Relaxed structures from a DFT study of the etch step (*N)2(*NH)Si(OH) + HF(g) → (*N)(*NH)SiF(OH) + *NH (HF breaking the Si-N back bond (to *N)) on β-Si3N4(0001) with 6.0 OH and 6.0 NH per nm²

They can include metastable forms, forms that only their symmetry keeps from distorting, and reference structures, such as a clean host or a free molecule. Many lattices were held, and may come from another functional. Learned potentials proposed many of the starting structures, and made any amorphous part.

A slab (1 F, 37 H, 60 N, 9 O and 45 Si atoms), relaxed in r2SCAN+rVV10 with the first 60 atoms held:
152
Lattice="13.1581 0 0 -6.5791 11.3953 0 0 0 25" pbc="T T F"
H 10.907 0.976 6
H 6.859 1.361 6
H 1.971 1.461 6
H 4.328 4.775 6
H 0.28 5.159 6
H 8.55 5.26 6
H -2.251 8.573 6
H 6.859 8.958 6
H 1.971 9.058 6
H 4.546 1.866 6.36
H -0.657 2.727 6.36
H 9.269 3.005 6.359
H -2.033 5.664 6.36
H 5.922 6.525 6.36
H 2.689 6.803 6.359
H 4.546 9.463 6.36
H -0.657 10.323 6.36
H -3.89 10.602 6.359
N 8.772 0 7.197
Si 10.487 0.212 7.197
Si 7.731 1.379 7.197
Si 1.52 2.207 7.197
N -0.203 2.392 7.197
N 4.609 2.426 7.197
N 8.752 2.779 7.197
N 2.193 3.798 7.197
Si 3.908 4.011 7.197
Si 1.152 5.177 7.197
Si 8.099 6.006 7.197
N -1.97 6.225 7.197
N 6.376 6.191 7.197
N 2.173 6.577 7.197
N -4.386 7.597 7.197
Si -2.672 7.809 7.197
Si 7.731 8.975 7.197
Si 1.52 9.804 7.197
N -0.203 9.989 7.197
N 4.609 10.023 7.197
N -4.406 10.375 7.197
N 4.386 0 8.649
N 10.985 1.02 8.649
N 1.97 1.372 8.649
N 6.783 1.406 8.649
Si 5.059 1.591 8.649
Si -1.152 2.42 8.649
Si 9.251 3.586 8.649
N -2.193 3.799 8.649
N 4.406 4.818 8.649
N 0.203 5.205 8.649
N 8.549 5.171 8.649
Si -1.52 5.389 8.649
Si 5.427 6.218 8.649
Si 2.672 7.384 8.649
N 4.386 7.597 8.649
N -2.173 8.617 8.649
N 1.97 8.969 8.649
N 6.782 9.003 8.649
Si 5.059 9.188 8.649
Si -1.152 10.017 8.649
Si -3.908 11.183 8.649
N 8.773 -0.001 10.118
Si 10.493 0.198 10.097
Si 7.742 1.389 10.096
Si 1.507 2.211 10.101
N -0.219 2.396 10.101
N 4.616 2.413 10.095
N 8.767 2.789 10.099
N 2.193 3.802 10.118
Si 3.911 3.998 10.089
Si 1.159 5.192 10.097
Si 8.086 6.007 10.098
N -1.967 6.206 10.098
N 6.359 6.193 10.099
N 2.185 6.591 10.1
N -4.384 7.594 10.114
Si -2.665 7.796 10.1
Si 7.739 8.982 10.097
Si 1.5 9.807 10.097
N -0.225 9.994 10.102
N 4.614 10.006 10.099
N -4.401 10.39 10.102
N 10.995 0.995 11.548
N 6.8 1.427 11.545
N 4.415 4.804 11.538
N 0.215 5.228 11.546
N 8.513 5.167 11.55
N 1.94 8.976 11.548
N 6.791 8.98 11.538
N 1.96 1.392 11.556
Si 5.081 1.581 11.551
Si -1.161 2.402 11.566
Si 9.244 3.601 11.564
Si -1.508 5.388 11.565
Si 5.416 6.214 11.559
Si 2.66 7.41 11.561
N -2.17 8.593 11.552
Si 5.08 9.183 11.561
Si -1.174 10.002 11.568
Si -3.925 11.199 11.571
N 4.381 0.003 11.656
N -2.192 3.796 11.666
N 4.38 7.598 11.664
N 4.574 2.453 12.949
N -4.464 10.339 12.934
Si 10.47 0.219 13.013
Si 7.728 1.357 13.014
Si 1.543 2.213 13.02
N -0.159 2.411 12.974
N 8.756 2.731 12.97
Si 3.881 4.014 12.97
Si 1.143 5.166 13.01
Si 8.108 6.007 13.019
N -2.022 6.247 12.964
N 6.391 6.196 12.989
N 2.169 6.539 12.965
Si -2.704 7.831 13.026
Si 7.723 8.955 13.012
Si 1.532 9.818 13.014
N -0.17 10.014 12.968
N 4.57 10.043 12.962
N 8.772 0.001 13.137
N 2.191 3.811 13.138
N 8.757 7.588 13.134
H 4.138 1.82 13.619
H 9.53 2.63 13.63
H -0.472 3.118 13.64
H -2.484 5.626 13.63
H 2.926 6.476 13.644
H 6.118 6.954 13.62
H 4.127 9.421 13.638
H -0.49 10.705 13.648
H -4.062 10.658 13.809
H 8.456 4.22 14.234
H 5.281 5.209 14.187
H -0.566 5.752 14.248
O 10.923 1.088 14.319
O 6.754 1.311 14.323
O 2.091 1.377 14.317
H 11.851 1.369 14.263
H 6.035 1.961 14.283
O 4.373 4.852 14.316
O 0.17 5.12 14.32
O 8.631 5.174 14.32
H 1.834 8.05 14.272
O -2.232 8.652 14.347
O 6.746 8.888 14.32
H -1.316 8.962 14.285
O 2.059 8.993 14.322
H 6.059 9.572 14.298
H 2.429 1.935 15.04
H 3.977 3.816 15.498
F 3.672 3.024 15.946

A slab (1 F, 37 H, 60 N, 9 O and 45 Si atoms), relaxed in r2SCAN+rVV10 with the first 60 atoms held:
152
Lattice="13.1581 0 0 -6.5791 11.3953 0 0 0 25" pbc="T T F"
H 10.907 0.976 6
H 6.859 1.361 6
H 1.971 1.461 6
H 4.328 4.775 6
H 0.28 5.159 6
H 8.55 5.26 6
H -2.251 8.573 6
H 6.859 8.958 6
H 1.971 9.058 6
H 4.546 1.866 6.36
H -0.657 2.727 6.36
H 9.269 3.005 6.359
H -2.033 5.664 6.36
H 5.922 6.525 6.36
H 2.689 6.803 6.359
H 4.546 9.463 6.36
H -0.657 10.323 6.36
H -3.89 10.602 6.359
N 8.772 0 7.197
Si 10.487 0.212 7.197
Si 7.731 1.379 7.197
Si 1.52 2.207 7.197
N -0.203 2.392 7.197
N 4.609 2.426 7.197
N 8.752 2.779 7.197
N 2.193 3.798 7.197
Si 3.908 4.011 7.197
Si 1.152 5.177 7.197
Si 8.099 6.006 7.197
N -1.97 6.225 7.197
N 6.376 6.191 7.197
N 2.173 6.577 7.197
N -4.386 7.597 7.197
Si -2.672 7.809 7.197
Si 7.731 8.975 7.197
Si 1.52 9.804 7.197
N -0.203 9.989 7.197
N 4.609 10.023 7.197
N -4.406 10.375 7.197
N 4.386 0 8.649
N 10.985 1.02 8.649
N 1.97 1.372 8.649
N 6.783 1.406 8.649
Si 5.059 1.591 8.649
Si -1.152 2.42 8.649
Si 9.251 3.586 8.649
N -2.193 3.799 8.649
N 4.406 4.818 8.649
N 0.203 5.205 8.649
N 8.549 5.171 8.649
Si -1.52 5.389 8.649
Si 5.427 6.218 8.649
Si 2.672 7.384 8.649
N 4.386 7.597 8.649
N -2.173 8.617 8.649
N 1.97 8.969 8.649
N 6.782 9.003 8.649
Si 5.059 9.188 8.649
Si -1.152 10.017 8.649
Si -3.908 11.183 8.649
Si 10.486 0.193 10.09
Si 7.744 1.382 10.089
N -0.216 2.39 10.086
N 4.622 2.417 10.092
N 8.766 2.782 10.091
Si 3.913 3.994 10.09
Si 1.164 5.183 10.092
Si 8.089 6.009 10.097
N -1.962 6.204 10.1
N 6.361 6.192 10.096
N 2.183 6.587 10.095
N -4.381 7.598 10.117
Si -2.661 7.797 10.102
Si 7.745 8.994 10.096
Si 1.494 9.804 10.095
N -0.228 9.991 10.102
N 4.614 10.005 10.097
N -4.407 10.409 10.108
N 2.19 11.386 10.107
Si 1.509 2.187 10.158
N 2.195 3.796 10.177
N 10.977 0.99 11.538
N 6.809 1.412 11.536
Si 5.092 1.581 11.543
Si -1.165 2.385 11.531
N 4.402 4.823 11.532
N 0.216 5.211 11.543
N 8.517 5.157 11.542
Si 2.667 7.412 11.546
N 1.937 8.971 11.545
N 6.789 8.97 11.531
N 1.941 1.415 11.648
Si 9.243 3.589 11.554
N 10.963 3.783 11.645
Si -1.519 5.37 11.56
Si 5.422 6.228 11.553
N -2.157 8.581 11.554
Si 5.084 9.187 11.557
Si -1.18 10.006 11.568
Si -3.937 11.227 11.593
N 4.38 0.009 11.654
N 4.381 7.604 11.66
N -0.169 2.399 12.899
N 4.648 2.481 12.939
N 2.185 6.52 12.938
N -4.43 10.26 12.905
Si 10.475 0.22 13.01
Si 7.733 1.345 13.005
N 8.759 2.719 12.961
Si 3.993 4.033 12.989
Si 1.107 5.206 13.001
Si 8.111 5.983 13.016
N -2.014 6.228 12.966
N 6.403 6.198 12.969
Si -2.698 7.816 13.022
Si 7.727 8.912 12.996
Si 1.53 9.812 13.011
N -0.172 10.013 12.97
N 4.584 10.046 12.966
N 8.768 7.554 13.141
N 2.197 11.386 13.131
Si 1.473 2.091 13.311
N 2.227 3.816 13.359
H 4.101 1.851 13.551
H 9.531 2.629 13.624
H -2.486 5.608 13.626
H 2.942 6.455 13.618
H 6.122 6.935 13.622
H 4.126 9.424 13.634
H -0.48 10.722 13.639
H -0.599 2.931 13.651
H -3.913 10.483 13.746
O 2.66 1.148 14.081
H 6.013 1.936 14.207
H 8.439 4.188 14.225
H -1.314 8.979 14.249
O 10.889 1.078 14.338
O 6.75 1.308 14.309
O 4.371 4.887 14.329
O 8.617 5.141 14.318
O 0.193 5.19 14.338
H 5.282 5.228 14.287
H -0.575 5.784 14.251
H 1.828 8.046 14.286
O -2.219 8.638 14.342
O 6.746 8.861 14.306
O 2.063 8.985 14.317
H 6.047 9.533 14.252
H 11.828 1.275 14.445
H 2.23 3.901 14.39
H 2.479 1.16 15.028
F 0.929 2.357 14.962

A slab (1 F, 37 H, 60 N, 9 O and 45 Si atoms), relaxed in r2SCAN+rVV10 with the first 60 atoms held:
152
Lattice="13.1581 0 0 -6.5791 11.3953 0 0 0 25" pbc="T T F"
H 10.907 0.976 6
H 6.859 1.361 6
H 1.971 1.461 6
H 4.328 4.775 6
H 0.28 5.159 6
H 8.55 5.26 6
H -2.251 8.573 6
H 6.859 8.958 6
H 1.971 9.058 6
H 4.546 1.866 6.36
H -0.657 2.727 6.36
H 9.269 3.005 6.359
H -2.033 5.664 6.36
H 5.922 6.525 6.36
H 2.689 6.803 6.359
H 4.546 9.463 6.36
H -0.657 10.323 6.36
H -3.89 10.602 6.359
N 8.772 0 7.197
Si 10.487 0.212 7.197
Si 7.731 1.379 7.197
Si 1.52 2.207 7.197
N -0.203 2.392 7.197
N 4.609 2.426 7.197
N 8.752 2.779 7.197
N 2.193 3.798 7.197
Si 3.908 4.011 7.197
Si 1.152 5.177 7.197
Si 8.099 6.006 7.197
N -1.97 6.225 7.197
N 6.376 6.191 7.197
N 2.173 6.577 7.197
N -4.386 7.597 7.197
Si -2.672 7.809 7.197
Si 7.731 8.975 7.197
Si 1.52 9.804 7.197
N -0.203 9.989 7.197
N 4.609 10.023 7.197
N -4.406 10.375 7.197
N 4.386 0 8.649
N 10.985 1.02 8.649
N 1.97 1.372 8.649
N 6.783 1.406 8.649
Si 5.059 1.591 8.649
Si -1.152 2.42 8.649
Si 9.251 3.586 8.649
N -2.193 3.799 8.649
N 4.406 4.818 8.649
N 0.203 5.205 8.649
N 8.549 5.171 8.649
Si -1.52 5.389 8.649
Si 5.427 6.218 8.649
Si 2.672 7.384 8.649
N 4.386 7.597 8.649
N -2.173 8.617 8.649
N 1.97 8.969 8.649
N 6.782 9.003 8.649
Si 5.059 9.188 8.649
Si -1.152 10.017 8.649
Si -3.908 11.183 8.649
N 8.775 0.011 10.114
Si 10.497 0.203 10.101
Si 7.739 1.397 10.096
Si 1.488 2.186 10.138
N -0.233 2.412 10.105
N 4.602 2.408 10.094
N 8.761 2.797 10.097
Si 3.909 3.997 10.106
Si 1.161 5.184 10.106
Si 8.081 6.005 10.097
N -1.96 6.211 10.095
N 6.357 6.196 10.096
N 2.191 6.585 10.098
N 8.775 7.587 10.124
Si -2.664 7.796 10.096
Si 7.74 8.973 10.095
Si 1.51 9.819 10.088
N -0.212 9.995 10.089
N 4.623 10.013 10.1
N -4.356 10.338 10.068
N 2.189 3.78 10.176
N 6.795 1.45 11.543
Si -1.211 2.448 11.549
N 8.504 5.177 11.549
Si 2.672 7.435 11.543
N -2.136 8.577 11.546
N 1.94 8.992 11.536
Si -3.857 11.122 11.524
N 10.993 1.008 11.552
N 1.858 1.233 11.56
Si 5.076 1.588 11.551
Si 9.223 3.615 11.56
N 10.938 3.831 11.638
N 4.414 4.802 11.558
N 0.227 5.246 11.563
Si -1.499 5.401 11.559
Si 5.416 6.217 11.559
N 4.393 7.61 11.645
N 6.814 9.039 11.556
Si 5.088 9.2 11.572
Si -1.144 9.991 11.552
N -2.164 11.39 11.621
N 4.521 2.419 12.95
N -4.269 10.248 12.926
Si 10.457 0.23 13.021
Si 7.717 1.374 13.016
N -0.224 2.507 12.951
N 8.747 2.747 12.969
Si 3.943 4.035 13.041
Si 1.163 5.237 13.032
Si 8.114 6.019 13.017
N -2.011 6.234 12.975
N 6.419 6.246 12.956
N 2.175 6.613 12.963
Si -2.677 7.817 13.019
Si 7.764 8.959 13.018
Si 1.537 9.83 13.009
N -0.167 10.019 12.965
N 4.508 10.029 12.96
N 8.755 0.017 13.133
Si 1.047 1.394 13.061
N -4.37 7.585 13.15
N 2.252 3.953 13.324
F 0.134 0.097 13.364
H 3.933 1.812 13.522
H -0.276 3.339 13.53
H 9.526 2.629 13.621
H -2.514 5.61 13.61
H 2.961 6.49 13.602
H 6.105 6.949 13.627
H 4.034 9.402 13.61
H -3.517 10.191 13.609
H -0.471 10.744 13.618
H 11.709 1.582 14.209
H 5.939 1.923 14.168
H 2.078 3.511 14.224
H 8.448 4.22 14.22
H 5.441 5.134 14.232
H -0.616 5.754 14.202
H 1.872 8.058 14.236
H -1.276 8.984 14.227
O 10.849 1.142 14.318
O 6.71 1.337 14.299
O 4.522 4.835 14.342
O 0.157 5.171 14.319
O 8.624 5.173 14.316
O -2.191 8.667 14.325
O 6.78 8.918 14.319
O 2.05 9.011 14.323
H 6.068 9.575 14.26
O 2.001 1.478 14.397
H 1.876 0.732 14.994

A slab (1 F, 37 H, 60 N, 9 O and 45 Si atoms), relaxed in r2SCAN+rVV10 with the first 60 atoms held:
152
Lattice="13.1581 0 0 -6.5791 11.3953 0 0 0 25" pbc="T T F"
H 10.907 0.976 6
H 6.859 1.361 6
H 1.971 1.461 6
H 4.328 4.775 6
H 0.28 5.159 6
H 8.55 5.26 6
H -2.251 8.573 6
H 6.859 8.958 6
H 1.971 9.058 6
H 4.546 1.866 6.36
H -0.657 2.727 6.36
H 9.269 3.005 6.359
H -2.033 5.664 6.36
H 5.922 6.525 6.36
H 2.689 6.803 6.359
H 4.546 9.463 6.36
H -0.657 10.323 6.36
H -3.89 10.602 6.359
N 8.772 0 7.197
Si 10.487 0.212 7.197
Si 7.731 1.379 7.197
Si 1.52 2.207 7.197
N -0.203 2.392 7.197
N 4.609 2.426 7.197
N 8.752 2.779 7.197
N 2.193 3.798 7.197
Si 3.908 4.011 7.197
Si 1.152 5.177 7.197
Si 8.099 6.006 7.197
N -1.97 6.225 7.197
N 6.376 6.191 7.197
N 2.173 6.577 7.197
N -4.386 7.597 7.197
Si -2.672 7.809 7.197
Si 7.731 8.975 7.197
Si 1.52 9.804 7.197
N -0.203 9.989 7.197
N 4.609 10.023 7.197
N -4.406 10.375 7.197
N 4.386 0 8.649
N 10.985 1.02 8.649
N 1.97 1.372 8.649
N 6.783 1.406 8.649
Si 5.059 1.591 8.649
Si -1.152 2.42 8.649
Si 9.251 3.586 8.649
N -2.193 3.799 8.649
N 4.406 4.818 8.649
N 0.203 5.205 8.649
N 8.549 5.171 8.649
Si -1.52 5.389 8.649
Si 5.427 6.218 8.649
Si 2.672 7.384 8.649
N 4.386 7.597 8.649
N -2.173 8.617 8.649
N 1.97 8.969 8.649
N 6.782 9.003 8.649
Si 5.059 9.188 8.649
Si -1.152 10.017 8.649
Si -3.908 11.183 8.649
N 8.772 0 10.118
Si 10.493 0.194 10.097
Si 7.741 1.391 10.097
Si 1.502 2.207 10.095
N -0.221 2.394 10.099
N 4.614 2.412 10.1
N 8.765 2.792 10.099
N 2.189 3.797 10.13
Si 3.91 3.999 10.1
Si 1.159 5.19 10.095
Si 8.09 6.01 10.096
N -1.961 6.209 10.099
N 6.361 6.188 10.1
N 2.183 6.589 10.096
N -4.385 7.601 10.114
Si -2.665 7.797 10.098
Si 7.739 8.988 10.101
Si 1.504 9.807 10.097
N -0.221 9.998 10.098
N 4.614 10.002 10.101
N -4.393 10.39 10.099
N 10.994 0.99 11.547
N 1.946 1.374 11.545
N 6.799 1.429 11.547
N 0.217 5.219 11.545
N 8.562 5.19 11.537
N -2.158 8.593 11.546
N 1.941 8.972 11.546
Si 5.08 1.59 11.563
Si -1.17 2.4 11.558
Si 9.244 3.61 11.56
N 4.39 4.804 11.554
Si -1.507 5.384 11.563
Si 5.423 6.202 11.568
Si 2.667 7.405 11.555
N 6.8 9.023 11.551
Si 5.081 9.177 11.567
Si -1.163 10.004 11.562
Si -3.912 11.193 11.565
N 4.387 0.004 11.664
N -2.191 3.795 11.661
N 4.384 7.592 11.655
N 6.441 6.176 12.925
Si 10.468 0.217 13.015
Si 7.733 1.361 13.013
Si 1.527 2.201 13.003
N -0.17 2.412 12.961
N 4.562 2.451 12.969
N 8.754 2.736 12.961
Si 3.9 4.03 13.014
Si 1.143 5.162 13.004
Si 8.124 6.016 13.009
N -1.999 6.244 12.974
N 2.173 6.528 12.959
Si -2.682 7.821 13.016
Si 7.724 8.943 13.027
Si 1.537 9.814 13.013
N -0.166 10.018 12.967
N 4.566 10.039 12.967
N -4.404 10.326 12.966
N 8.771 0 13.138
N -4.374 7.597 13.134
N 2.184 3.789 13.198
H 4.102 1.823 13.63
H 9.515 2.663 13.638
H -0.482 3.122 13.626
H -2.483 5.627 13.629
H 2.95 6.449 13.616
H 4.124 9.416 13.645
H -3.634 10.233 13.632
H -0.469 10.732 13.631
H 5.966 6.368 13.8
H -1.305 9.003 14.243
H 1.866 0.437 14.269
O 10.919 1.087 14.321
O 6.752 1.32 14.317
O 2.048 1.392 14.324
H 11.842 1.382 14.263
H 6.042 1.98 14.259
H 8.415 4.263 14.291
O 4.382 4.943 14.287
O 0.179 5.106 14.322
O 8.66 5.201 14.319
H -0.558 5.74 14.269
H 1.855 8.037 14.255
O -2.223 8.692 14.317
O 6.776 8.943 14.348
O 2.059 8.985 14.319
H 6.047 9.579 14.281
H 3.935 4.718 15.121
H 2.115 3.77 15.289
F 2.575 4.006 16.073

A slab (1 F, 37 H, 60 N, 9 O and 45 Si atoms), relaxed in r2SCAN+rVV10 with the first 60 atoms held:
152
Lattice="13.1581 0 0 -6.5791 11.3953 0 0 0 25" pbc="T T F"
H 10.907 0.976 6
H 6.859 1.361 6
H 1.971 1.461 6
H 4.328 4.775 6
H 0.28 5.159 6
H 8.55 5.26 6
H -2.251 8.573 6
H 6.859 8.958 6
H 1.971 9.058 6
H 4.546 1.866 6.36
H -0.657 2.727 6.36
H 9.269 3.005 6.359
H -2.033 5.664 6.36
H 5.922 6.525 6.36
H 2.689 6.803 6.359
H 4.546 9.463 6.36
H -0.657 10.323 6.36
H -3.89 10.602 6.359
N 8.772 0 7.197
Si 10.487 0.212 7.197
Si 7.731 1.379 7.197
Si 1.52 2.207 7.197
N -0.203 2.392 7.197
N 4.609 2.426 7.197
N 8.752 2.779 7.197
N 2.193 3.798 7.197
Si 3.908 4.011 7.197
Si 1.152 5.177 7.197
Si 8.099 6.006 7.197
N -1.97 6.225 7.197
N 6.376 6.191 7.197
N 2.173 6.577 7.197
N -4.386 7.597 7.197
Si -2.672 7.809 7.197
Si 7.731 8.975 7.197
Si 1.52 9.804 7.197
N -0.203 9.989 7.197
N 4.609 10.023 7.197
N -4.406 10.375 7.197
N 4.386 0 8.649
N 10.985 1.02 8.649
N 1.97 1.372 8.649
N 6.783 1.406 8.649
Si 5.059 1.591 8.649
Si -1.152 2.42 8.649
Si 9.251 3.586 8.649
N -2.193 3.799 8.649
N 4.406 4.818 8.649
N 0.203 5.205 8.649
N 8.549 5.171 8.649
Si -1.52 5.389 8.649
Si 5.427 6.218 8.649
Si 2.672 7.384 8.649
N 4.386 7.597 8.649
N -2.173 8.617 8.649
N 1.97 8.969 8.649
N 6.782 9.003 8.649
Si 5.059 9.188 8.649
Si -1.152 10.017 8.649
Si -3.908 11.183 8.649
N 8.772 0 10.119
Si 10.493 0.194 10.097
Si 7.742 1.391 10.096
Si 1.506 2.208 10.098
N -0.219 2.391 10.101
N 4.614 2.416 10.098
N 8.768 2.789 10.097
N 2.189 3.8 10.137
Si 3.91 4.001 10.097
Si 1.158 5.192 10.093
Si 8.091 6.009 10.097
N -1.961 6.209 10.097
N 6.36 6.183 10.098
N 2.181 6.59 10.097
N -4.382 7.598 10.11
Si -2.664 7.798 10.101
Si 7.737 8.982 10.099
Si 1.501 9.808 10.097
N -0.223 10 10.1
N 4.614 10.002 10.1
N -4.401 10.391 10.098
N 10.995 0.99 11.548
N 6.799 1.433 11.547
N 0.213 5.219 11.541
N 8.559 5.182 11.535
N -2.159 8.594 11.549
N 1.939 8.975 11.547
N 6.793 8.981 11.538
N 1.964 1.388 11.555
Si 5.08 1.588 11.556
Si -1.168 2.397 11.56
Si 9.247 3.605 11.559
N 4.386 4.81 11.553
Si -1.514 5.387 11.562
Si 5.426 6.207 11.566
Si 2.666 7.41 11.553
Si 5.084 9.174 11.564
Si -1.17 10.006 11.566
Si -3.919 11.186 11.569
N 4.383 0.008 11.659
N -2.188 3.792 11.663
N 4.38 7.591 11.657
N 6.44 6.167 12.925
N -4.449 10.312 12.919
Si 10.47 0.214 13.014
Si 7.734 1.361 13.012
Si 1.527 2.189 13.008
N -0.166 2.413 12.97
N 4.562 2.455 12.965
N 8.759 2.732 12.96
Si 3.906 4.035 13.006
Si 1.13 5.179 12.999
Si 8.124 6.007 13.009
N -2.006 6.247 12.968
N 2.169 6.534 12.956
Si -2.691 7.835 13.026
Si 7.72 8.932 13.018
Si 1.534 9.817 13.014
N -0.166 10.023 12.965
N 4.57 10.04 12.96
N 8.772 0.001 13.142
N -4.38 7.584 13.134
N 2.178 3.802 13.228
H 4.098 1.813 13.608
H 9.523 2.653 13.633
H -0.478 3.132 13.625
H -2.492 5.63 13.622
H 2.939 6.464 13.621
H -0.482 10.721 13.64
H 4.157 9.416 13.652
H 5.979 6.422 13.791
H -4.02 10.6 13.792
H 6.034 1.987 14.231
H -0.581 5.752 14.24
O 10.927 1.081 14.321
O 2.077 1.32 14.289
O 6.748 1.333 14.315
H 11.852 1.367 14.256
H 8.421 4.242 14.269
O 4.383 4.94 14.291
O 0.166 5.129 14.316
O 8.653 5.184 14.318
H 1.834 8.044 14.263
O -2.206 8.656 14.344
O 6.777 8.92 14.346
H -1.293 8.974 14.263
O 2.052 8.988 14.323
H 6.098 9.608 14.32
H 2.204 3.791 14.914
H 2.138 1.801 15.127
H 4.038 4.651 15.147
F 2.451 3.609 15.84

A slab (1 F, 37 H, 60 N, 9 O and 45 Si atoms), relaxed in r2SCAN+rVV10 with the first 60 atoms held:
152
Lattice="13.1581 0 0 -6.5791 11.3953 0 0 0 25" pbc="T T F"
H 10.907 0.976 6
H 6.859 1.361 6
H 1.971 1.461 6
H 4.328 4.775 6
H 0.28 5.159 6
H 8.55 5.26 6
H -2.251 8.573 6
H 6.859 8.958 6
H 1.971 9.058 6
H 4.546 1.866 6.36
H -0.657 2.727 6.36
H 9.269 3.005 6.359
H -2.033 5.664 6.36
H 5.922 6.525 6.36
H 2.689 6.803 6.359
H 4.546 9.463 6.36
H -0.657 10.323 6.36
H -3.89 10.602 6.359
N 8.772 0 7.197
Si 10.487 0.212 7.197
Si 7.731 1.379 7.197
Si 1.52 2.207 7.197
N -0.203 2.392 7.197
N 4.609 2.426 7.197
N 8.752 2.779 7.197
N 2.193 3.798 7.197
Si 3.908 4.011 7.197
Si 1.152 5.177 7.197
Si 8.099 6.006 7.197
N -1.97 6.225 7.197
N 6.376 6.191 7.197
N 2.173 6.577 7.197
N -4.386 7.597 7.197
Si -2.672 7.809 7.197
Si 7.731 8.975 7.197
Si 1.52 9.804 7.197
N -0.203 9.989 7.197
N 4.609 10.023 7.197
N -4.406 10.375 7.197
N 4.386 0 8.649
N 10.985 1.02 8.649
N 1.97 1.372 8.649
N 6.783 1.406 8.649
Si 5.059 1.591 8.649
Si -1.152 2.42 8.649
Si 9.251 3.586 8.649
N -2.193 3.799 8.649
N 4.406 4.818 8.649
N 0.203 5.205 8.649
N 8.549 5.171 8.649
Si -1.52 5.389 8.649
Si 5.427 6.218 8.649
Si 2.672 7.384 8.649
N 4.386 7.597 8.649
N -2.173 8.617 8.649
N 1.97 8.969 8.649
N 6.782 9.003 8.649
Si 5.059 9.188 8.649
Si -1.152 10.017 8.649
Si -3.908 11.183 8.649
N 8.772 0 10.121
Si 10.493 0.193 10.097
Si 7.744 1.394 10.097
Si 1.508 2.208 10.096
N -0.216 2.39 10.099
N 4.617 2.416 10.099
N 8.771 2.791 10.099
N 2.193 3.799 10.141
Si 3.913 4.001 10.096
Si 1.158 5.188 10.096
Si 8.092 6.008 10.099
N -1.957 6.214 10.097
N 6.361 6.184 10.096
N 2.179 6.589 10.099
N -4.386 7.597 10.107
Si -2.668 7.802 10.099
Si 7.736 8.981 10.099
Si 1.5 9.808 10.097
N -0.223 10 10.099
N 4.61 10.001 10.099
N -4.404 10.393 10.097
N 10.998 0.989 11.548
N 6.803 1.433 11.548
N 8.56 5.184 11.537
N -2.189 8.619 11.537
N 1.938 8.973 11.547
N 6.789 8.988 11.537
N 1.97 1.387 11.551
Si 5.086 1.585 11.555
Si -1.17 2.4 11.554
Si 9.252 3.611 11.562
N 4.394 4.811 11.551
N 0.216 5.199 11.552
Si -1.518 5.398 11.567
Si 5.434 6.212 11.566
Si 2.664 7.41 11.554
Si 5.08 9.175 11.563
Si -1.174 10.006 11.563
Si -3.916 11.181 11.567
N 4.384 0.011 11.66
N -2.182 3.795 11.659
N 4.378 7.589 11.659
N 6.449 6.174 12.921
N -1.993 6.296 12.921
N -4.458 10.322 12.922
Si 10.47 0.215 13.013
Si 7.739 1.363 13.013
Si 1.528 2.181 12.998
N -0.162 2.412 12.965
N 4.572 2.451 12.966
N 8.763 2.732 12.958
Si 3.927 4.031 12.998
Si 1.125 5.184 12.998
Si 8.142 6.011 13.019
N 2.172 6.532 12.966
Si -2.696 7.844 13.019
Si 7.713 8.937 13.019
Si 1.531 9.818 13.013
N -0.167 10.021 12.958
N 4.564 10.038 12.959
N 8.772 0 13.146
N -4.386 7.598 13.135
N 2.193 3.799 13.227
H 4.106 1.812 13.61
H 9.515 2.679 13.646
H -0.485 3.134 13.61
H 2.959 6.448 13.609
H 4.141 9.414 13.646
H -0.497 10.698 13.646
H -2.007 5.765 13.785
H 5.996 6.449 13.785
H -3.992 10.576 13.786
H 11.863 1.364 14.236
H 6.046 1.994 14.236
H 1.831 8.036 14.234
O 10.939 1.077 14.32
O 2.08 1.334 14.295
O 6.757 1.338 14.32
H 8.376 4.256 14.3
O 4.385 4.934 14.294
O 0.115 5.129 14.294
O 8.62 5.192 14.344
O -2.226 8.668 14.344
H -1.293 8.924 14.301
O 6.765 8.931 14.344
O 2.043 8.98 14.32
H 6.076 9.61 14.301
H 2.195 3.8 14.728
H 2.05 1.795 15.143
H 4.002 4.676 15.143
H 0.529 4.928 15.144
F 2.198 3.801 15.749
